Relaxed structures from a DFT study of cyclo[CH2CH2CH2CH2CH2CH] adsorbed on N/Ti-terminated TiN(100)

They can include metastable forms and reference structures, such as a clean host or a free molecule. Learned potentials proposed many of the starting structures, and made any amorphous part.

A slab (C6H11N48Ti48), relaxed in rev-vdW-DF2 with the first 48 atoms held:
113
Lattice="10.7848 0 0 -4.148 9.9552 0 0 0 25" pbc="T T F"
N 0.01 0 6
Ti 2.084 0.415 6
N 4.158 0.83 6
Ti 6.232 1.244 6
N 8.306 1.659 6
Ti -0.405 2.074 6
N 1.669 2.489 6
Ti 3.743 2.904 6
N 5.817 3.318 6
Ti 7.891 3.733 6
N -0.82 4.148 6
Ti 1.254 4.563 6
N 3.328 4.978 6
Ti 5.402 5.392 6
N 7.476 5.807 6
Ti -1.234 6.222 6
N 0.84 6.637 6
Ti 2.914 7.052 6
N 4.988 7.466 6
Ti 7.062 7.881 6
N -1.649 8.296 6
Ti 0.425 8.711 6
N 2.499 9.126 6
Ti 4.573 9.54 6
Ti 0.01 0 8.115
N 2.084 0.415 8.115
Ti 4.158 0.83 8.115
N 6.232 1.244 8.115
Ti 8.306 1.659 8.115
N -0.405 2.074 8.115
Ti 1.669 2.489 8.115
N 3.743 2.904 8.115
Ti 5.817 3.318 8.115
N 7.891 3.733 8.115
Ti -0.82 4.148 8.115
N 1.254 4.563 8.115
Ti 3.328 4.978 8.115
N 5.402 5.392 8.115
Ti 7.476 5.807 8.115
N -1.234 6.222 8.115
Ti 0.84 6.637 8.115
N 2.914 7.052 8.115
Ti 4.988 7.466 8.115
N 7.062 7.881 8.115
Ti -1.649 8.296 8.115
N 0.425 8.711 8.115
Ti 2.499 9.126 8.115
N 4.573 9.54 8.115
N 0.009 0 10.247
Ti 2.081 0.451 10.224
N 4.155 0.832 10.243
Ti 6.222 1.238 10.223
N 8.311 1.661 10.246
Ti -0.371 2.085 10.225
N 1.668 2.489 10.248
Ti 3.708 2.892 10.224
N 5.812 3.317 10.244
Ti 7.899 3.739 10.223
N -0.816 4.146 10.244
Ti 1.257 4.527 10.225
N 3.328 4.978 10.247
Ti 5.407 5.397 10.225
N 7.477 5.806 10.242
Ti -1.237 6.212 10.223
N 0.84 6.632 10.246
Ti 2.916 7.058 10.225
N 4.987 7.466 10.245
Ti 7.059 7.875 10.225
N -1.65 8.301 10.244
Ti 0.427 8.722 10.222
N 2.497 9.126 10.242
Ti 4.568 9.536 10.225
Ti 0.01 0.003 12.244
Ti 4.155 0.831 12.244
Ti 8.299 1.658 12.233
Ti 5.822 3.321 12.231
Ti -0.816 4.145 12.24
Ti 3.326 4.976 12.244
Ti 7.478 5.806 12.239
Ti 0.838 6.643 12.233
Ti 4.988 7.466 12.241
Ti -1.65 8.29 12.231
Ti 2.496 9.127 12.239
N 2.082 0.406 12.353
N 6.232 1.247 12.385
N -0.416 2.067 12.365
N 3.75 2.908 12.352
N 7.892 3.73 12.385
N 1.256 4.575 12.364
N 5.402 5.39 12.389
N -1.232 6.222 12.385
N 2.912 7.052 12.387
N 7.063 7.882 12.389
N 0.422 8.709 12.385
N 4.572 9.542 12.387
Ti 1.683 2.48 12.481
H 3.002 0.092 14.744
H 4.411 2.263 14.742
C 1.574 2.557 14.696
H 0.643 3.161 14.74
H 0.564 0.62 14.867
H 2.931 4.27 14.854
C 1.297 1.239 15.43
C 2.666 3.352 15.422
C 2.561 0.421 15.707
C 3.929 2.534 15.703
H 4.662 3.14 16.263
H -1.836 9.46 16.268
H 0.809 1.436 16.41
H 2.289 3.724 16.401
C 3.599 1.25 16.466
H 4.514 0.661 16.64
H 3.196 1.512 17.462

A slab (C6H11N48Ti48), relaxed in rev-vdW-DF2 with the first 48 atoms held:
113
Lattice="10.7848 0 0 -4.148 9.9552 0 0 0 25" pbc="T T F"
N 0.01 0 6
Ti 2.084 0.415 6
N 4.158 0.83 6
Ti 6.232 1.244 6
N 8.306 1.659 6
Ti -0.405 2.074 6
N 1.669 2.489 6
Ti 3.743 2.904 6
N 5.817 3.318 6
Ti 7.891 3.733 6
N -0.82 4.148 6
Ti 1.254 4.563 6
N 3.328 4.978 6
Ti 5.402 5.392 6
N 7.476 5.807 6
Ti -1.234 6.222 6
N 0.84 6.637 6
Ti 2.914 7.052 6
N 4.988 7.466 6
Ti 7.062 7.881 6
N -1.649 8.296 6
Ti 0.425 8.711 6
N 2.499 9.126 6
Ti 4.573 9.54 6
Ti 0.01 0 8.115
N 2.084 0.415 8.115
Ti 4.158 0.83 8.115
N 6.232 1.244 8.115
Ti 8.306 1.659 8.115
N -0.405 2.074 8.115
Ti 1.669 2.489 8.115
N 3.743 2.904 8.115
Ti 5.817 3.318 8.115
N 7.891 3.733 8.115
Ti -0.82 4.148 8.115
N 1.254 4.563 8.115
Ti 3.328 4.978 8.115
N 5.402 5.392 8.115
Ti 7.476 5.807 8.115
N -1.234 6.222 8.115
Ti 0.84 6.637 8.115
N 2.914 7.052 8.115
Ti 4.988 7.466 8.115
N 7.062 7.881 8.115
Ti -1.649 8.296 8.115
N 0.425 8.711 8.115
Ti 2.499 9.126 8.115
N 4.573 9.54 8.115
Ti 2.052 0.404 10.225
N 4.154 0.828 10.245
Ti 6.244 1.252 10.226
N 8.309 1.657 10.243
Ti -0.405 2.038 10.226
N 1.67 2.488 10.247
Ti 3.751 2.909 10.223
N 5.82 3.319 10.243
Ti 7.889 3.72 10.224
N -0.819 4.143 10.244
Ti 1.258 4.57 10.223
N 3.33 4.978 10.245
Ti 5.401 5.389 10.226
N 7.476 5.812 10.245
Ti -1.232 6.232 10.221
N 0.84 6.638 10.241
Ti 2.913 7.047 10.227
N 4.989 7.467 10.245
Ti 7.057 7.916 10.226
N -1.653 8.298 10.245
Ti 0.416 8.705 10.219
N 2.504 9.127 10.244
Ti 4.607 9.552 10.223
N 0.009 0 10.252
Ti 4.164 0.831 12.233
Ti 1.671 2.488 12.239
Ti 5.821 3.318 12.24
Ti -0.819 4.154 12.23
Ti 3.33 4.978 12.241
Ti 7.478 5.802 12.231
Ti 0.839 6.638 12.238
Ti -1.649 8.298 12.24
Ti 2.493 9.123 12.229
Ti 8.307 1.657 12.253
Ti 4.987 7.468 12.251
N 4.556 9.536 12.327
N 2.091 0.418 12.386
N 6.23 1.242 12.386
N -0.398 2.086 12.357
N 3.744 2.903 12.386
N 7.896 3.736 12.386
N 1.255 4.562 12.387
N 5.406 5.393 12.388
N -1.234 6.222 12.385
N 2.913 7.053 12.388
N 7.068 7.873 12.358
N 0.425 8.713 12.384
Ti 0.007 0 12.47
H 8.512 0.941 14.6
H 4.888 8.228 14.605
C 6.292 9.889 14.671
H 9.894 2.027 14.919
H 6.578 7.745 14.926
H 0.657 0.131 15.111
C 9.485 1.031 15.153
C 5.822 8.514 15.158
H 3.506 9.345 16.482
C 9.13 0.961 16.647
C 5.466 8.45 16.652
H 8.393 1.742 16.902
H 5.079 7.449 16.91
C 4.453 9.532 17.025
H 10.04 1.175 17.236
H 6.389 8.598 17.241
H 4.212 9.487 18.099

A slab (C6H11N48Ti48), relaxed in rev-vdW-DF2 with the first 48 atoms held:
113
Lattice="10.7848 0 0 -4.148 9.9552 0 0 0 25" pbc="T T F"
N 0.01 0 6
Ti 2.084 0.415 6
N 4.158 0.83 6
Ti 6.232 1.244 6
N 8.306 1.659 6
Ti -0.405 2.074 6
N 1.669 2.489 6
Ti 3.743 2.904 6
N 5.817 3.318 6
Ti 7.891 3.733 6
N -0.82 4.148 6
Ti 1.254 4.563 6
N 3.328 4.978 6
Ti 5.402 5.392 6
N 7.476 5.807 6
Ti -1.234 6.222 6
N 0.84 6.637 6
Ti 2.914 7.052 6
N 4.988 7.466 6
Ti 7.062 7.881 6
N -1.649 8.296 6
Ti 0.425 8.711 6
N 2.499 9.126 6
Ti 4.573 9.54 6
Ti 0.01 0 8.115
N 2.084 0.415 8.115
Ti 4.158 0.83 8.115
N 6.232 1.244 8.115
Ti 8.306 1.659 8.115
N -0.405 2.074 8.115
Ti 1.669 2.489 8.115
N 3.743 2.904 8.115
Ti 5.817 3.318 8.115
N 7.891 3.733 8.115
Ti -0.82 4.148 8.115
N 1.254 4.563 8.115
Ti 3.328 4.978 8.115
N 5.402 5.392 8.115
Ti 7.476 5.807 8.115
N -1.234 6.222 8.115
Ti 0.84 6.637 8.115
N 2.914 7.052 8.115
Ti 4.988 7.466 8.115
N 7.062 7.881 8.115
Ti -1.649 8.296 8.115
N 0.425 8.711 8.115
Ti 2.499 9.126 8.115
N 4.573 9.54 8.115
N 0.01 0 10.247
Ti 2.08 0.449 10.224
N 4.155 0.832 10.245
Ti 6.225 1.239 10.222
N 8.312 1.661 10.245
Ti -0.371 2.084 10.223
N 1.67 2.489 10.245
Ti 3.711 2.894 10.224
N 5.812 3.317 10.245
Ti 7.898 3.739 10.22
N -0.817 4.146 10.245
Ti 1.259 4.528 10.224
N 3.329 4.978 10.248
Ti 5.406 5.396 10.226
N 7.477 5.807 10.242
Ti -1.237 6.213 10.22
N 0.84 6.631 10.245
Ti 2.916 7.056 10.225
N 4.988 7.467 10.246
Ti 7.059 7.877 10.226
N -1.65 8.302 10.245
Ti 0.427 8.72 10.222
N 2.498 9.126 10.242
Ti 4.57 9.537 10.225
Ti 0.011 0.004 12.247
Ti 4.157 0.83 12.24
Ti 8.301 1.658 12.232
Ti 5.822 3.32 12.233
Ti -0.818 4.147 12.239
Ti 3.325 4.976 12.246
Ti 7.479 5.806 12.238
Ti 0.839 6.643 12.232
Ti 4.988 7.466 12.241
Ti -1.649 8.291 12.232
Ti 2.497 9.127 12.238
N 2.085 0.401 12.361
N 6.232 1.247 12.384
N -0.415 2.074 12.358
N 3.756 2.909 12.364
N 7.891 3.731 12.385
N 1.251 4.572 12.361
N 5.403 5.391 12.387
N -1.232 6.223 12.385
N 2.912 7.051 12.388
N 7.063 7.881 12.387
N 0.423 8.71 12.384
N 4.573 9.543 12.388
Ti 1.67 2.488 12.466
C 1.756 2.405 14.663
H 2.681 1.806 14.825
H 0.492 0.636 14.872
H 2.841 4.283 14.925
H -0.351 2.174 15.131
H 1.092 4.411 15.163
C 0.605 1.646 15.326
C 1.964 3.753 15.357
C 0.782 1.494 16.844
C 2.154 3.621 16.875
H 1.666 0.859 17.04
H 3.093 3.071 17.072
H -0.087 0.978 17.288
H 2.261 4.615 17.343
H 0.061 3.457 17.387
C 0.985 2.86 17.506
H 1.142 2.742 18.591

A slab (C6H11N48Ti48), relaxed in rev-vdW-DF2 with the first 48 atoms held:
113
Lattice="10.7848 0 0 -4.148 9.9552 0 0 0 25" pbc="T T F"
N 0.01 0 6
Ti 2.084 0.415 6
N 4.158 0.83 6
Ti 6.232 1.244 6
N 8.306 1.659 6
Ti -0.405 2.074 6
N 1.669 2.489 6
Ti 3.743 2.904 6
N 5.817 3.318 6
Ti 7.891 3.733 6
N -0.82 4.148 6
Ti 1.254 4.563 6
N 3.328 4.978 6
Ti 5.402 5.392 6
N 7.476 5.807 6
Ti -1.234 6.222 6
N 0.84 6.637 6
Ti 2.914 7.052 6
N 4.988 7.466 6
Ti 7.062 7.881 6
N -1.649 8.296 6
Ti 0.425 8.711 6
N 2.499 9.126 6
Ti 4.573 9.54 6
Ti 0.01 0 8.115
N 2.084 0.415 8.115
Ti 4.158 0.83 8.115
N 6.232 1.244 8.115
Ti 8.306 1.659 8.115
N -0.405 2.074 8.115
Ti 1.669 2.489 8.115
N 3.743 2.904 8.115
Ti 5.817 3.318 8.115
N 7.891 3.733 8.115
Ti -0.82 4.148 8.115
N 1.254 4.563 8.115
Ti 3.328 4.978 8.115
N 5.402 5.392 8.115
Ti 7.476 5.807 8.115
N -1.234 6.222 8.115
Ti 0.84 6.637 8.115
N 2.914 7.052 8.115
Ti 4.988 7.466 8.115
N 7.062 7.881 8.115
Ti -1.649 8.296 8.115
N 0.425 8.711 8.115
Ti 2.499 9.126 8.115
N 4.573 9.54 8.115
N 0.009 0.002 10.243
Ti 2.081 0.412 10.226
N 4.158 0.831 10.246
Ti 6.23 1.28 10.223
N 8.303 1.661 10.243
Ti -0.416 2.067 10.224
N 1.674 2.491 10.245
Ti 3.777 2.913 10.226
Ti 7.858 3.72 10.226
N -0.825 4.147 10.244
Ti 1.263 4.569 10.221
N 3.332 4.975 10.245
Ti 5.404 5.359 10.225
N 7.476 5.808 10.247
Ti -1.229 6.228 10.223
N 0.841 6.638 10.241
Ti 2.911 7.042 10.219
N 4.988 7.463 10.245
Ti 7.064 7.891 10.223
N -1.65 8.297 10.245
Ti 0.421 8.709 10.227
N 2.498 9.131 10.244
Ti 4.575 9.554 10.226
N 5.817 3.318 10.252
Ti 0.008 0.003 12.24
Ti 1.664 2.488 12.231
Ti -0.815 4.151 12.23
Ti 3.33 4.979 12.24
Ti 7.475 5.809 12.238
Ti 0.841 6.637 12.238
Ti 4.987 7.473 12.233
Ti -1.649 8.298 12.241
Ti 2.498 9.12 12.229
Ti 4.16 0.831 12.251
N 6.233 1.228 12.33
Ti 8.304 1.659 12.254
N 2.083 0.419 12.388
N -0.405 2.079 12.386
N 3.733 2.907 12.358
N 7.899 3.744 12.357
N 1.254 4.563 12.385
N 5.402 5.401 12.385
N -1.236 6.222 12.387
N 2.915 7.053 12.384
N 7.06 7.882 12.386
N 0.426 8.711 12.388
N 4.571 9.538 12.386
Ti 5.819 3.316 12.47
H 4.881 1.058 14.633
H 7.546 1.565 14.614
C 5.897 2.983 14.671
H 3.802 2.448 14.934
H 8.045 3.256 14.908
H 5.709 3.99 15.103
C 4.798 2.039 15.172
C 7.272 2.508 15.155
H 6.432 0.221 16.528
C 4.874 1.712 16.672
C 7.343 2.177 16.654
H 4.088 0.985 16.945
H 8.343 1.786 16.913
C 6.255 1.181 17.053
H 4.669 2.634 17.245
H 7.208 3.112 17.229
H 6.305 0.961 18.132

A slab (C6H11N48Ti48), relaxed in rev-vdW-DF2 with the first 48 atoms held:
113
Lattice="10.7848 0 0 -4.148 9.9552 0 0 0 25" pbc="T T F"
N 0.01 0 6
Ti 2.084 0.415 6
N 4.158 0.83 6
Ti 6.232 1.244 6
N 8.306 1.659 6
Ti -0.405 2.074 6
N 1.669 2.489 6
Ti 3.743 2.904 6
N 5.817 3.318 6
Ti 7.891 3.733 6
N -0.82 4.148 6
Ti 1.254 4.563 6
N 3.328 4.978 6
Ti 5.402 5.392 6
N 7.476 5.807 6
Ti -1.234 6.222 6
N 0.84 6.637 6
Ti 2.914 7.052 6
N 4.988 7.466 6
Ti 7.062 7.881 6
N -1.649 8.296 6
Ti 0.425 8.711 6
N 2.499 9.126 6
Ti 4.573 9.54 6
Ti 0.01 0 8.115
N 2.084 0.415 8.115
Ti 4.158 0.83 8.115
N 6.232 1.244 8.115
Ti 8.306 1.659 8.115
N -0.405 2.074 8.115
Ti 1.669 2.489 8.115
N 3.743 2.904 8.115
Ti 5.817 3.318 8.115
N 7.891 3.733 8.115
Ti -0.82 4.148 8.115
N 1.254 4.563 8.115
Ti 3.328 4.978 8.115
N 5.402 5.392 8.115
Ti 7.476 5.807 8.115
N -1.234 6.222 8.115
Ti 0.84 6.637 8.115
N 2.914 7.052 8.115
Ti 4.988 7.466 8.115
N 7.062 7.881 8.115
Ti -1.649 8.296 8.115
N 0.425 8.711 8.115
Ti 2.499 9.126 8.115
N 4.573 9.54 8.115
N 0.01 0 10.248
Ti 2.088 0.419 10.225
N 4.158 0.83 10.242
Ti 6.229 1.235 10.22
N 8.306 1.654 10.245
Ti -0.402 2.08 10.225
N 1.669 2.489 10.245
Ti 3.74 2.899 10.226
N 5.816 3.324 10.246
Ti 7.894 3.743 10.222
N -0.82 4.149 10.242
Ti 1.251 4.559 10.225
N 3.328 4.978 10.247
Ti 5.398 5.427 10.224
N 7.473 5.809 10.244
Ti -1.242 6.216 10.222
N 0.845 6.638 10.245
Ti 2.948 7.061 10.224
N 4.988 7.466 10.245
Ti 7.028 7.871 10.224
N -1.655 8.294 10.246
Ti 0.432 8.717 10.221
N 2.502 9.123 10.244
Ti 4.576 9.505 10.224
Ti 4.16 0.828 12.239
Ti 8.305 1.664 12.232
Ti 1.669 2.489 12.241
Ti 5.817 3.313 12.232
Ti -0.822 4.149 12.239
Ti 3.329 4.981 12.248
Ti 7.476 5.808 12.24
Ti 0.835 6.635 12.232
Ti -1.645 8.298 12.233
Ti 2.501 9.125 12.239
Ti -4.142 9.953 12.245
N 2.084 0.414 12.387
N 6.234 1.245 12.385
N -0.407 2.073 12.388
N 3.744 2.904 12.387
N 7.889 3.732 12.385
N 1.254 4.566 12.388
N 5.404 5.378 12.359
N -1.235 6.224 12.385
N 2.902 7.052 12.356
N 7.073 7.886 12.367
N 0.425 8.709 12.385
N 4.57 9.549 12.363
Ti 4.987 7.465 12.469
C 5.043 7.344 14.666
H 3.852 5.518 14.824
H 5.991 6.782 14.834
H 6.039 9.262 14.98
H 2.941 7.016 15.097
H 4.283 9.31 15.187
C 3.914 6.524 15.296
C 5.179 8.688 15.387
C 4.073 6.351 16.814
C 5.345 8.536 16.906
H 4.983 5.757 17.016
H 6.303 8.025 17.113
H 3.222 5.787 17.233
H 3.251 8.271 17.37
H 5.399 9.526 17.393
C 4.198 7.714 17.502
H 4.337 7.587 18.587
